Relaxed crystal structures

HfMo31S64 (P-6m2), relaxed in r2SCAN+rVV10:
{"group": "P-6m2", "cell": {"a": 12.755, "c": 12.33}, "sites": [["Hf", "1a", 0, 0, 0], ["Mo", "1d", "1/3", "2/3", 0.5], ["Mo", "3j", 0.2508, 0.7492, 0], ["Mo", "3j", 0.4999, 0.5001, 0], ["Mo", "3j", 0.7502, 0.2498, 0], ["Mo", "3k", 0.0833, 0.9167, 0.5], ["Mo", "3k", 0.5833, 0.4167, 0.5], ["Mo", "3k", 0.8334, 0.1666, 0.5], ["Mo", "6l", 0.0018, 0.2547, 0], ["Mo", "6m", 0.0833, 0.4166, 0.5], ["S", "2g", 0, 0, 0.3743], ["S", "2h", "1/3", "2/3", 0.1263], ["S", "6n", 0.0878, 0.9122, 0.1271], ["S", "6n", 0.25, 0.75, 0.3744], ["S", "6n", 0.5, 0.5, 0.3744], ["S", "6n", 0.5834, 0.4166, 0.1254], ["S", "6n", 0.75, 0.25, 0.3743], ["S", "6n", 0.8336, 0.1664, 0.1247], ["S", "12o", 0, 0.25, 0.3743], ["S", "12o", 0.0843, 0.4193, 0.1258]]}

SnMo31S64 (P-6m2), relaxed in r2SCAN+rVV10:
{"group": "P-6m2", "cell": {"a": 12.761, "c": 12.399}, "sites": [["Sn", "1a", 0, 0, 0], ["Mo", "1d", "1/3", "2/3", 0.5], ["Mo", "3j", 0.2506, 0.7494, 0], ["Mo", "3j", 0.4996, 0.5004, 0], ["Mo", "3j", 0.7499, 0.2501, 0], ["Mo", "3k", 0.0834, 0.9166, 0.5], ["Mo", "3k", 0.5834, 0.4166, 0.5], ["Mo", "3k", 0.8333, 0.1667, 0.5], ["Mo", "6l", 0.0015, 0.2584, 0], ["Mo", "6m", 0.0833, 0.4166, 0.5], ["S", "2g", 0, 0, 0.375], ["S", "2h", "1/3", "2/3", 0.1253], ["S", "6n", 0.0897, 0.9103, 0.1271], ["S", "6n", 0.25, 0.75, 0.375], ["S", "6n", 0.5, 0.5, 0.375], ["S", "6n", 0.5835, 0.4165, 0.1251], ["S", "6n", 0.75, 0.25, 0.375], ["S", "6n", 0.8333, 0.1667, 0.1241], ["S", "12o", 0.0846, 0.4203, 0.1263], ["S", "12o", 0.2501, 0, 0.375]]}

Mo31SiS64 (P-6m2), relaxed in r2SCAN+rVV10:
{"group": "P-6m2", "cell": {"a": 12.725, "c": 12.378}, "sites": [["Mo", "1a", 0, 0, 0], ["Mo", "3j", 0.25, 0.75, 0], ["Mo", "3j", 0.4999, 0.5001, 0], ["Mo", "3j", 0.75, 0.25, 0], ["Mo", "3k", 0.0835, 0.9165, 0.5], ["Mo", "3k", 0.5832, 0.4168, 0.5], ["Mo", "3k", 0.8339, 0.1661, 0.5], ["Mo", "6l", 0.0001, 0.2501, 0], ["Mo", "6m", 0.0782, 0.4114, 0.5], ["Si", "1d", "1/3", "2/3", 0.5], ["S", "2g", 0, 0, 0.3751], ["S", "2h", "1/3", "2/3", 0.1254], ["S", "6n", 0.0834, 0.9166, 0.1254], ["S", "6n", 0.2518, 0.7482, 0.3801], ["S", "6n", 0.5001, 0.4999, 0.375], ["S", "6n", 0.5833, 0.4167, 0.1254], ["S", "6n", 0.7501, 0.2499, 0.3748], ["S", "6n", 0.8333, 0.1667, 0.1254], ["S", "12o", 0.0835, 0.4167, 0.1255], ["S", "12o", 0.2492, 0.0007, 0.3735]]}

Mo32TeS63 (P3m1), relaxed in r2SCAN+rVV10:
{"group": "P3m1", "cell": {"a": 12.711, "c": 12.51}, "sites": [["Mo", "1a", 0, 0, 0], ["Mo", "1b", "1/3", "2/3", 0.4955], ["Mo", "3d", 0.0854, 0.9146, 0.4972], ["Mo", "3d", 0.25, 0.75, 0.9993], ["Mo", "3d", 0.5, 0.5, 0.9993], ["Mo", "3d", 0.5834, 0.4166, 0.4961], ["Mo", "3d", 0.75, 0.25, 0.9992], ["Mo", "3d", 0.833, 0.167, 0.4965], ["Mo", "6e", 0.0834, 0.4174, 0.4955], ["Mo", "6e", 0.2504, 0.0002, 0.0001], ["Te", "1a", 0, 0, 0.651], ["S", "1a", 0, 0, 0.3778], ["S", "1b", "1/3", "2/3", 0.1235], ["S", "1b", "1/3", "2/3", 0.8749], ["S", "3d", 0.0834, 0.9166, 0.1243], ["S", "3d", 0.0839, 0.9161, 0.8766], ["S", "3d", 0.2501, 0.7499, 0.3712], ["S", "3d", 0.2502, 0.7498, 0.6198], ["S", "3d", 0.5003, 0.4997, 0.3713], ["S", "3d", 0.5, 0.5, 0.6202], ["S", "3d", 0.5834, 0.4166, 0.1235], ["S", "3d", 0.5833, 0.4167, 0.8748], ["S", "3d", 0.75, 0.25, 0.3719], ["S", "3d", 0.7497, 0.2503, 0.6207], ["S", "3d", 0.8331, 0.1669, 0.1241], ["S", "3d", 0.8334, 0.1666, 0.8753], ["S", "6e", 0, 0.2526, 0.6207], ["S", "6e", 0.0835, 0.4171, 0.1238], ["S", "6e", 0.0832, 0.4165, 0.8752], ["S", "6e", 0.2506, 0.0005, 0.3719]]}

ZrMo31S64 (P-6m2), relaxed in r2SCAN+rVV10:
{"group": "P-6m2", "cell": {"a": 12.761, "c": 12.329}, "sites": [["Zr", "1a", 0, 0, 0], ["Mo", "1d", "1/3", "2/3", 0.5], ["Mo", "3j", 0.2509, 0.7491, 0], ["Mo", "3j", 0.4999, 0.5001, 0], ["Mo", "3j", 0.7502, 0.2498, 0], ["Mo", "3k", 0.0834, 0.9166, 0.5], ["Mo", "3k", 0.5834, 0.4166, 0.5], ["Mo", "3k", 0.8334, 0.1666, 0.5], ["Mo", "6l", 0.0021, 0.2551, 0], ["Mo", "6m", 0.0833, 0.4166, 0.5], ["S", "2g", 0, 0, 0.3743], ["S", "2h", "1/3", "2/3", 0.1264], ["S", "6n", 0.0887, 0.9113, 0.1275], ["S", "6n", 0.25, 0.75, 0.3744], ["S", "6n", 0.5, 0.5, 0.3744], ["S", "6n", 0.5834, 0.4166, 0.1254], ["S", "6n", 0.75, 0.25, 0.3744], ["S", "6n", 0.8336, 0.1664, 0.1245], ["S", "12o", 0, 0.25, 0.3743], ["S", "12o", 0.0844, 0.4196, 0.1258]]}

GeMo31S64 (P-6m2), relaxed in r2SCAN+rVV10:
{"group": "P-6m2", "cell": {"a": 12.744, "c": 12.384}, "sites": [["Ge", "1a", 0, 0, 0], ["Mo", "1d", "1/3", "2/3", 0.5], ["Mo", "3j", 0.2502, 0.7498, 0], ["Mo", "3j", 0.4993, 0.5007, 0], ["Mo", "3j", 0.7501, 0.2499, 0], ["Mo", "3k", 0.0833, 0.9167, 0.5], ["Mo", "3k", 0.5833, 0.4167, 0.5], ["Mo", "3k", 0.8334, 0.1666, 0.5], ["Mo", "6l", 0.0015, 0.2575, 0], ["Mo", "6m", 0.0833, 0.4166, 0.5], ["S", "2g", 0, 0, 0.3747], ["S", "2h", "1/3", "2/3", 0.1251], ["S", "6n", 0.0856, 0.9144, 0.1225], ["S", "6n", 0.25, 0.75, 0.3748], ["S", "6n", 0.5, 0.5, 0.3748], ["S", "6n", 0.5833, 0.4167, 0.125], ["S", "6n", 0.75, 0.25, 0.3748], ["S", "6n", 0.8335, 0.1665, 0.1244], ["S", "12o", 0, 0.25, 0.3747], ["S", "12o", 0.0847, 0.4196, 0.1267]]}

Mo32SeS63 (P3m1), relaxed in r2SCAN+rVV10:
{"group": "P3m1", "cell": {"a": 12.7, "c": 12.452}, "sites": [["Mo", "1a", 0, 0, 0], ["Mo", "1b", "1/3", "2/3", 0.4987], ["Mo", "3d", 0.0843, 0.9157, 0.4998], ["Mo", "3d", 0.25, 0.75, 0.9999], ["Mo", "3d", 0.5, 0.5, 0.9999], ["Mo", "3d", 0.5834, 0.4166, 0.4989], ["Mo", "3d", 0.75, 0.25, 0.9998], ["Mo", "3d", 0.8332, 0.1668, 0.4992], ["Mo", "6e", 0.0833, 0.417, 0.4988], ["Mo", "6e", 0.2501, 0, 0.0001], ["Se", "1a", 0, 0, 0.6371], ["S", "1a", 0, 0, 0.3772], ["S", "1b", "1/3", "2/3", 0.1247], ["S", "1b", "1/3", "2/3", 0.8749], ["S", "3d", 0.0833, 0.9167, 0.1249], ["S", "3d", 0.0835, 0.9165, 0.8754], ["S", "3d", 0.25, 0.75, 0.3738], ["S", "3d", 0.2501, 0.7499, 0.6237], ["S", "3d", 0.5001, 0.4999, 0.3738], ["S", "3d", 0.5, 0.5, 0.6238], ["S", "3d", 0.5833, 0.4167, 0.1247], ["S", "3d", 0.5833, 0.4167, 0.8749], ["S", "3d", 0.75, 0.25, 0.3741], ["S", "3d", 0.7499, 0.2501, 0.624], ["S", "3d", 0.8333, 0.1667, 0.1249], ["S", "3d", 0.8333, 0.1667, 0.875], ["S", "6e", 0, 0.2512, 0.6241], ["S", "6e", 0.0834, 0.4168, 0.1248], ["S", "6e", 0.0833, 0.4166, 0.875], ["S", "6e", 0.2501, 0.0001, 0.3742]]}

Mo32OS63 (P3m1), relaxed in r2SCAN+rVV10:
{"group": "P3m1", "cell": {"a": 12.665, "c": 12.444}, "sites": [["Mo", "1a", 0, 0, 0], ["Mo", "1b", "1/3", "2/3", 0.4981], ["Mo", "3d", 0.08, 0.92, 0.5033], ["Mo", "3d", 0.25, 0.75, 0.0004], ["Mo", "3d", 0.5, 0.5, 0.0004], ["Mo", "3d", 0.5832, 0.4168, 0.4992], ["Mo", "3d", 0.75, 0.25, 0.0003], ["Mo", "3d", 0.834, 0.166, 0.5002], ["Mo", "6e", 0, 0.25, 0.0005], ["Mo", "6e", 0.0835, 0.4159, 0.4987], ["O", "1a", 0, 0, 0.4162], ["S", "1a", 0, 0, 0.6357], ["S", "1b", "1/3", "2/3", 0.1255], ["S", "1b", "1/3", "2/3", 0.8752], ["S", "3d", 0.0831, 0.9169, 0.1256], ["S", "3d", 0.0835, 0.9165, 0.8752], ["S", "3d", 0.2496, 0.7504, 0.3731], ["S", "3d", 0.2501, 0.7499, 0.6235], ["S", "3d", 0.5, 0.5, 0.3737], ["S", "3d", 0.4997, 0.5003, 0.6237], ["S", "3d", 0.5834, 0.4166, 0.1255], ["S", "3d", 0.5833, 0.4167, 0.8751], ["S", "3d", 0.7501, 0.2499, 0.6246], ["S", "3d", 0.7506, 0.2494, 0.3746], ["S", "3d", 0.8333, 0.1667, 0.1256], ["S", "3d", 0.8334, 0.1666, 0.8752], ["S", "6e", 0.0003, 0.2453, 0.3753], ["S", "6e", 0.0012, 0.2501, 0.6251], ["S", "6e", 0.0833, 0.4166, 0.1256], ["S", "6e", 0.0833, 0.4167, 0.8752]]}
